Relaxed crystal structures

NiWO(PO4)2 (Pnma), relaxed in r2SCAN+U:
{"group": "Pnma", "cell": {"a": 13.904, "b": 6.336, "c": 7.818}, "sites": [["Ni", "4a", 0, 0, 0], ["W", "4c", 0.1273, 0.25, 0.356], ["P", "4c", 0.3203, 0.25, 0.3826], ["P", "4c", 0.4415, 0.25, 0.8432], ["O", "4c", 0.0255, 0.25, 0.5301], ["O", "4c", 0.0605, 0.25, 0.1633], ["O", "4c", 0.236, 0.25, 0.5207], ["O", "4c", 0.2446, 0.25, 0.2253], ["O", "4c", 0.4741, 0.25, 0.6597], ["O", "8d", 0.1211, 0.5549, 0.3795], ["O", "8d", 0.1237, 0.5482, 0.883]]}

WO3 (P4/ncc), relaxed in r2SCAN+U:
{"group": "P4/ncc", "origin": 2, "cell": {"a": 5.227, "c": 7.924}, "sites": [["W", "4c", 0.25, 0.25, 0.2849], ["O", "4c", 0.25, 0.25, 0.5049], ["O", "8f", 0.0442, -0.0442, 0.25]]}

WO3 (P21/c), relaxed in r2SCAN+U:
{"group": "P2_1/c", "cell": {"a": 5.283, "b": 5.193, "c": 7.735, "beta": 91.4}, "sites": [["W", "4e", 0.2538, 0.237, 0.2853], ["O", "4e", 0.2518, 0.3149, 0.506], ["O", "4e", 0.0322, -0.0327, 0.2823], ["O", "4e", 0.5399, 0.0378, 0.2822]]}

WO3 (P21/c), relaxed in r2SCAN+U:
{"group": "P2_1/n", "cell": {"a": 7.355, "b": 7.528, "c": 7.719, "beta": 90.79}, "sites": [["W", "4e", 0.253, 0.0228, 0.2826], ["W", "4e", 0.2467, 0.0277, 0.78], ["O", "4e", -0.0002, 0.0345, 0.2185], ["O", "4e", 0.9996, 0.465, 0.2203], ["O", "4e", 0.2826, 0.2587, 0.2815], ["O", "4e", 0.2111, 0.2585, 0.7326], ["O", "4e", 0.2824, 0.0364, 0.0056], ["O", "4e", 0.2824, 0.4852, 0.9952]]}

WO3 (Fd-3m), relaxed in r2SCAN+U:
{"group": "Fd-3m", "origin": 2, "cell": {"a": 10.249}, "sites": [["W", "16c", 0, 0, 0], ["O", "48f", 0.3072, 0.125, 0.125]]}

WO3 (I41md), relaxed in r2SCAN+U:
{"group": "I4_1md", "cell": {"a": 7.225, "c": 10.492}, "sites": [["W", "8b", 0, 0.2591, 0.016], ["O", "4a", 0, 0, 0.0499], ["O", "4a", 0, 0, 0.693], ["O", "16c", 0.1845, 0.316, 0.1236]]}

WO3 (I-42d), relaxed in r2SCAN+U:
{"group": "I-42d", "cell": {"a": 7.192, "c": 10.43}, "sites": [["W", "8d", 0.0371, 0.25, 0.125], ["O", "8c", 0, 0, 0.1786], ["O", "16e", 0.1942, 0.1785, 0.0008]]}

WO3 (Cc), relaxed in r2SCAN+U:
{"group": "Cc", "cell": {"a": 10.394, "b": 10.188, "c": 7.302, "beta": 135.7}, "sites": [["W", "4a", 0.906, 0.9867, 0.0461], ["W", "4a", 0.6161, 0.7723, 0.4746], ["O", "4a", 0.7015, 0.8772, 0.7502], ["O", "4a", 0.0628, 0.1257, 0.254], ["O", "4a", 0.0672, 0.8684, 0.1225], ["O", "4a", 0.6951, 0.8829, 0.3802], ["O", "4a", 0.8741, 0.6898, 0.7373], ["O", "4a", 0.891, 0.0614, 0.7663]]}

WO3 (R3), relaxed in r2SCAN+U:
{"group": "R3", "cell": {"a": 7.27, "c": 17.786}, "sites": [["W", "3a", 0, 0, 0.007], ["W", "9b", 0.5298, -0.0045, 0.5027], ["O", "9b", -0.1263, 0.1178, 0.0621], ["O", "9b", 0.1153, -0.1274, -0.0666], ["O", "9b", 0.128, -0.1176, 0.1834], ["O", "9b", -0.1172, 0.1293, -0.1885]]}

W7O18(PO4)2 (P321), relaxed in r2SCAN+U:
{"group": "P321", "cell": {"a": 7.249, "c": 11.641}, "sites": [["W", "1a", 0, 0, 0], ["W", "6g", 0.8695, 0.6662, 0.2519], ["P", "2d", "1/3", "2/3", 0.5359], ["O", "2d", "1/3", "2/3", 0.411], ["O", "6g", 0.8725, 0.1154, 0.0978], ["O", "6g", 0.1286, 0.8839, 0.284], ["O", "6g", 0.5492, 0.4641, 0.22], ["O", "6g", 0.7756, 0.2137, 0.4072]]}

W15O42(PO4)2 (R-3), relaxed in r2SCAN:
{"group": "R-3", "cell": {"a": 7.272, "c": 70.045}, "sites": [["W", "3a", 0, 0, 0], ["W", "6c", 0, 0, 0.4171], ["W", "18f", 0.1319, 0.3333, 0.0419], ["W", "18f", 0.9997, 0.5367, 0.1256], ["P", "6c", 0, 0, 0.1726], ["O", "6c", 0, 0, 0.1518], ["O", "18f", 0.1247, 0.8822, 0.0162], ["O", "18f", 0.8708, 0.1182, 0.0469], ["O", "18f", 0.4515, 0.5375, 0.0369], ["O", "18f", 0.2155, 0.7914, 0.0676], ["O", "18f", 0.4502, 0.5414, 0.1], ["O", "18f", 0.2162, 0.7942, 0.1309], ["O", "18f", 0.7961, 0.2144, 0.1202], ["O", "18f", 0.5491, 0.4438, 0.1513]]}

WO3 (Cc), relaxed in PBE0:
{"group": "Cc", "cell": {"a": 10.321, "b": 10.181, "c": 7.3, "beta": 135.59}, "sites": [["W", "4a", 0.904, 0.9902, 0.0461], ["W", "4a", 0.6107, 0.7757, 0.4743], ["O", "4a", 0.6924, 0.8789, 0.7413], ["O", "4a", 0.0583, 0.1259, 0.2485], ["O", "4a", 0.0596, 0.8699, 0.1131], ["O", "4a", 0.6888, 0.8824, 0.3748], ["O", "4a", 0.8674, 0.6907, 0.7326], ["O", "4a", 0.8841, 0.0614, 0.7573]]}
